Relaxed structures from a DFT study of one Co atom on free-standing graphene with a divacancy whose 4 rim atoms are replaced by N

They can include metastable forms and reference structures, such as a clean host or a free molecule. Learned potentials proposed many of the starting structures, and made any amorphous part.

A slab (C66CoN4, net moment 3 μB), relaxed in r2SCAN+rVV10:
71
Lattice="14.7285 0 0 -7.3642 12.7552 0 0 0 14" pbc="T T F"
Co -0.001 0 7
C 9.234 0.338 7.001
C 11.744 0.278 7.003
C 4.258 0.383 7.002
C 6.743 0.356 7.001
N 1.817 0.462 6.998
C 11.763 1.712 7.007
N -0.51 1.806 7.003
C 1.876 1.833 7.005
C 4.307 1.795 7.006
C 6.771 1.769 7.004
C 9.255 1.754 7.004
C 10.506 2.437 7.006
C 12.995 2.444 7.004
C 0.647 2.542 6.998
C 3.089 2.522 7.006
C 5.542 2.484 7.006
C 8.015 2.466 7.005
C -1.8 3.881 6.999
C 0.637 3.937 6.997
C 3.083 3.93 7.004
C 5.541 3.9 7.006
C 8.005 3.881 7.006
C 10.472 3.862 7.004
C -0.601 4.628 6.997
C 1.86 4.637 7
C 4.313 4.614 7.005
C 6.77 4.594 7.006
C 9.235 4.58 7.005
C 11.688 4.588 7.001
C -3.066 6.019 7
C -0.622 6.043 6.996
C 1.837 6.044 6.998
C 4.297 6.022 7.003
C 6.757 6.006 7.006
C 9.217 6.006 7.004
C -1.856 6.749 6.997
C 0.605 6.75 6.996
C 3.064 6.734 7
C 5.524 6.712 7.004
C 7.983 6.713 7.005
C 10.427 6.737 7.001
C 3.048 8.141 6.998
C 5.502 8.119 7.003
C 7.962 8.127 7.005
C -4.327 8.167 7
C -1.874 8.175 6.996
C 0.592 8.161 6.995
C 4.278 8.825 6.999
C 6.725 8.818 7.006
C -3.111 8.893 6.996
C -0.644 8.875 6.995
C 1.821 8.856 6.996
C 9.161 8.875 7.002
C 4.272 10.234 6.996
C 6.715 10.214 7.003
C -5.633 10.311 6.997
C -3.145 10.318 6.994
C -0.653 10.29 6.996
C 1.82 10.272 6.996
C 5.486 10.923 6.997
N 7.872 10.95 6.997
C -4.402 11.044 6.993
C -1.893 11.002 6.996
C 0.591 10.987 6.997
C 3.055 10.96 6.996
N 5.544 12.293 7.002
C -1.873 12.418 7
C 0.618 12.4 6.999
C 3.103 12.373 6.999
C -4.383 12.477 6.997

A slab (C66N4), relaxed in r2SCAN+rVV10:
70
Lattice="14.7285 0 0 -7.3642 12.7552 0 0 0 14" pbc="T T F"
C 11.684 0.284 0.024
N 1.839 0.442 0.027
C 4.257 0.39 0.024
C 6.723 0.367 0.023
C 9.19 0.353 0.024
C 11.714 1.735 0.021
N -0.59 1.845 0.023
C 1.84 1.762 0.025
C 4.276 1.801 0.019
C 6.742 1.783 0.016
C 9.216 1.764 0.018
C 0.552 2.505 0.026
C 3.052 2.51 0.021
C 5.515 2.499 0.015
C 7.982 2.478 0.014
C 10.476 2.45 0.018
C 12.956 2.487 0.023
C -1.844 3.913 0.026
C 0.594 3.929 0.029
C 3.05 3.923 0.022
C 5.509 3.907 0.013
C 7.971 3.896 0.011
C 10.44 3.884 0.018
C -0.632 4.634 0.031
C 1.819 4.633 0.028
C 4.275 4.62 0.018
C 6.742 4.606 0.011
C 9.205 4.596 0.014
C 11.649 4.612 0.024
C -3.097 6.037 0.027
C 1.81 6.043 0.032
C 4.267 6.035 0.021
C 6.731 6.023 0.013
C 9.187 6.017 0.016
C -0.647 6.056 0.035
C 3.039 6.744 0.029
C 5.497 6.736 0.018
C 7.953 6.722 0.015
C 10.404 6.742 0.023
C -1.881 6.761 0.034
C 0.576 6.755 0.037
C 5.487 8.145 0.023
C 7.938 8.144 0.02
C -4.343 8.166 0.026
C -1.899 8.182 0.036
C 0.565 8.172 0.039
C 3.031 8.159 0.033
C 6.713 8.85 0.022
C -3.134 8.894 0.032
C -0.665 8.882 0.039
C 1.797 8.872 0.037
C 4.257 8.856 0.029
C 9.15 8.866 0.024
C -5.649 10.292 0.027
C -3.17 10.328 0.032
C -0.675 10.301 0.036
C 1.791 10.28 0.036
C 4.254 10.269 0.03
C 6.754 10.273 0.026
N 7.897 10.934 0.028
C -4.408 11.043 0.029
C -1.91 11.015 0.032
C 0.564 10.995 0.034
C 3.03 10.978 0.031
C 5.466 11.017 0.026
N 5.467 12.337 0.024
C -1.884 12.425 0.026
C 0.583 12.412 0.027
C 3.049 12.388 0.027
C -4.378 12.494 0.027
